Relaxed structures from a DFT study of the aqueous cleavage of the Si-Br bond of Si(SiH3)3-Br (a cluster model of silicon after a halogen's etch) by NH3; 3 further explicit waters

They can include metastable forms and fragments. Learned potentials proposed many of the starting structures.

The reactants' complex (1 Br, 18 H, 1 N, 3 O and 4 Si atoms, singlet), relaxed in B3LYP-D4 in a continuum of water:
27
pbc="F F F"
Si 0.25 0.62 2.085
Si -1.234 -0.981 1.231
Si -0.283 -3.006 0.523
Si -3.04 -0.172 -0.029
Br -2.239 -1.586 3.293
N -0.104 2.261 -1.558
O 2.631 -0.67 -0.943
O -0.092 -0.363 -1.072
O 3.379 1.991 -0.729
H 1.177 -0.058 3.029
H -0.535 1.63 2.843
H 1.047 1.317 1.048
H -0.623 -3.278 -0.897
H 1.196 -2.937 0.655
H -0.778 -4.132 1.355
H -2.835 1.264 -0.348
H -4.312 -0.31 0.726
H -3.159 -0.932 -1.3
H -0.598 2.551 -2.405
H 0.858 2.595 -1.643
H -0.528 2.772 -0.78
H 1.644 -0.622 -0.981
H 2.823 -1.183 -0.143
H -0.124 0.641 -1.287
H -0.448 -0.81 -1.855
H 2.806 2.358 -0.04
H 3.12 1.039 -0.777

The products' complex (1 Br, 18 H, 1 N, 3 O and 4 Si atoms, singlet), relaxed in B3LYP-D4 in a continuum of water:
27
pbc="F F F"
Si -1.378 -0.073 1.452
Si -0.866 1.189 -0.467
Si -0.64 3.5 -0.089
Si -2.375 0.727 -2.206
Br 2.031 1.533 1.798
N 0.771 0.566 -1.079
O 2.63 -1.658 2.39
O 1.451 -3.415 0.65
O 0.462 -2.156 -1.544
H -1.398 0.782 2.662
H -2.735 -0.657 1.266
H -0.407 -1.181 1.612
H 0.648 3.974 -0.654
H -0.72 3.818 1.356
H -1.75 4.2 -0.791
H -3.715 1.211 -1.785
H -1.974 1.422 -3.457
H -2.442 -0.736 -2.461
H 1.1 1.034 -1.933
H 1.483 0.73 -0.337
H 0.73 -0.47 -1.278
H 2.428 -0.706 2.233
H 2.322 -1.829 3.294
H 1.881 -2.776 1.273
H 2.148 -4.045 0.413
H -0.487 -2.348 -1.575
H 0.802 -2.635 -0.743

An intermediate (1 Br, 18 H, 1 N, 3 O and 4 Si atoms, singlet), relaxed in B3LYP-D4 in a continuum of water:
27
pbc="F F F"
Si 1.37 -1.738 -2.44
Si -0.01 -0.596 -0.934
Si -1.437 1.029 -1.828
Si -0.742 -1.777 0.949
Br -1.976 -2.315 -2.158
N -2.079 1.584 2.149
O 0.397 2.27 1.387
O 3.225 -0.817 0.849
O 1.247 0.516 -0.185
H 0.937 -1.508 -3.841
H 1.382 -3.196 -2.161
H 2.775 -1.248 -2.321
H -1.535 0.898 -3.302
H -2.793 0.935 -1.231
H -0.913 2.395 -1.533
H -2.19 -1.57 1.201
H -0.471 -3.231 0.819
H -0.009 -1.296 2.158
H -2.674 1.241 1.391
H -2.055 0.847 2.858
H -2.57 2.376 2.57
H -0.56 2.023 1.666
H 0.327 3.123 0.932
H 4.095 -0.578 0.489
H 3.309 -0.697 1.809
H 0.907 1.268 0.472
H 2.046 0.059 0.236

An intermediate (1 Br, 18 H, 1 N, 3 O and 4 Si atoms, singlet), relaxed in B3LYP-D4 in a continuum of water:
27
pbc="F F F"
Si -0.914 -0.023 1.848
Si -1.026 -0.373 -0.465
Si -2.827 -1.718 -1.128
Si 0.844 -0.552 -1.863
Br 0.058 -3 0.415
N -1.621 1.387 -0.997
O 0.633 2.792 0.039
O 2.776 1.298 0.911
O 2.797 -1.409 1.553
H -1.436 1.342 2.151
H 0.459 -0.116 2.389
H -1.79 -0.999 2.541
H -3.887 -0.868 -1.745
H -2.4 -2.718 -2.138
H -3.424 -2.417 0.037
H 0.927 0.679 -2.703
H 2.121 -0.692 -1.133
H 0.662 -1.706 -2.779
H -1.761 1.49 -2.009
H -2.498 1.679 -0.548
H -0.882 2.063 -0.708
H 0.363 3.313 0.809
H 1.372 2.222 0.367
H 3.148 1.717 1.702
H 2.74 0.335 1.128
H 2.014 -1.898 1.218
H 3.552 -1.825 1.108

A reactant or product on its own (11 H, 1 N and 4 Si atoms, singlet), relaxed in B3LYP-D4 in a continuum of water:
16
pbc="F F F"
N -0.537 -1.75 0.994
Si -0.087 -0.287 0.164
Si -1.863 0.835 -0.911
Si 1.523 -0.818 -1.46
Si 0.867 1.191 1.719
H -1.137 -1.672 1.815
H -0.833 -2.549 0.433
H -1.388 2.073 -1.589
H -2.918 1.224 0.067
H -2.501 -0.035 -1.938
H 1.887 0.404 -2.226
H 0.997 -1.828 -2.419
H 2.757 -1.371 -0.838
H -0.089 1.497 2.819
H 2.099 0.617 2.325
H 1.223 2.469 1.045
